Relaxed crystal structures

Rb2Pb2O3 (I213), relaxed in r2SCAN:
{"group": "I2_13", "cell": {"a": 8.765}, "sites": [["Rb", "8a", 0.0157, 0.0157, 0.0157], ["Pb", "8a", 0.2475, 0.2475, 0.2475], ["O", "12b", 0.2725, 0, 0.25]]}

Hg3Se2Cl2 (I213), relaxed in r2SCAN:
{"group": "I2_13", "cell": {"a": 9.183}, "sites": [["Cl", "8a", 0.0151, 0.0151, 0.0151], ["Se", "8a", 0.2731, 0.2731, 0.2731], ["Hg", "12b", 0.3061, 0, 0.25]]}

Hg3S2Cl2 (I213), relaxed in r2SCAN:
{"group": "I2_13", "cell": {"a": 9.05}, "sites": [["Cl", "8a", 0.0109, 0.0109, 0.0109], ["S", "8a", 0.2647, 0.2647, 0.2647], ["Hg", "12b", 0.301, 0, 0.25]]}

Hg3Te2Cl2 (I213), relaxed in r2SCAN:
{"group": "I2_13", "cell": {"a": 9.461}, "sites": [["Cl", "8a", 0.0204, 0.0204, 0.0204], ["Te", "8a", 0.2817, 0.2817, 0.2817], ["Hg", "12b", 0.3121, 0, 0.25]]}

Hg3Te2Br2 (I213), relaxed in r2SCAN:
{"group": "I2_13", "cell": {"a": 9.728}, "sites": [["Br", "8a", 0.0144, 0.0144, 0.0144], ["Te", "8a", 0.2751, 0.2751, 0.2751], ["Hg", "12b", 0.3071, 0, 0.25]]}

Cs2Pb2S3 (I213), relaxed in r2SCAN:
{"group": "I2_13", "cell": {"a": 10.616}, "sites": [["Cs", "8a", 0.0265, 0.0265, 0.0265], ["Pb", "8a", 0.2456, 0.2456, 0.2456], ["S", "12b", 0.2925, 0, 0.25]]}

Rb2Ba2Te3 (I213), relaxed in r2SCAN:
{"group": "I2_13", "cell": {"a": 10.582}, "sites": [["Rb", "8a", 0.0808, 0.0808, 0.0808], ["Ba", "8a", 0.3179, 0.3179, 0.3179], ["Te", "12b", 0.3966, 0, 0.25]]}

Cs2Ba2Te3 (I213), relaxed in r2SCAN:
{"group": "I2_13", "cell": {"a": 10.78}, "sites": [["Cs", "8a", 0.0848, 0.0848, 0.0848], ["Ba", "8a", 0.3193, 0.3193, 0.3193], ["Te", "12b", 0.4058, 0, 0.25]]}

Tl2Ba2S3 (I213), relaxed in r2SCAN:
{"group": "I2_13", "cell": {"a": 9.577}, "sites": [["Tl", "8a", 0.0451, 0.0451, 0.0451], ["Ba", "8a", 0.2895, 0.2895, 0.2895], ["S", "12b", 0.4394, 0, 0.25]]}

K2Pb2S3 (I213), relaxed in r2SCAN:
{"group": "I2_13", "cell": {"a": 9.649}, "sites": [["K", "8a", 0.0475, 0.0475, 0.0475], ["Pb", "8a", 0.2709, 0.2709, 0.2709], ["S", "12b", 0.3292, 0, 0.25]]}

Na2Pb2S3 (I213), relaxed in r2SCAN:
{"group": "I2_13", "cell": {"a": 8.853}, "sites": [["Na", "8a", 0.0608, 0.0608, 0.0608], ["Pb", "8a", 0.2971, 0.2971, 0.2971], ["S", "12b", 0.3576, 0, 0.25]]}

Hg3S2F2 (I213), relaxed in r2SCAN:
{"group": "I2_13", "cell": {"a": 8.182}, "sites": [["F", "8a", 0.0331, 0.0331, 0.0331], ["S", "8a", 0.2887, 0.2887, 0.2887], ["Hg", "12b", 0.3278, 0, 0.25]]}
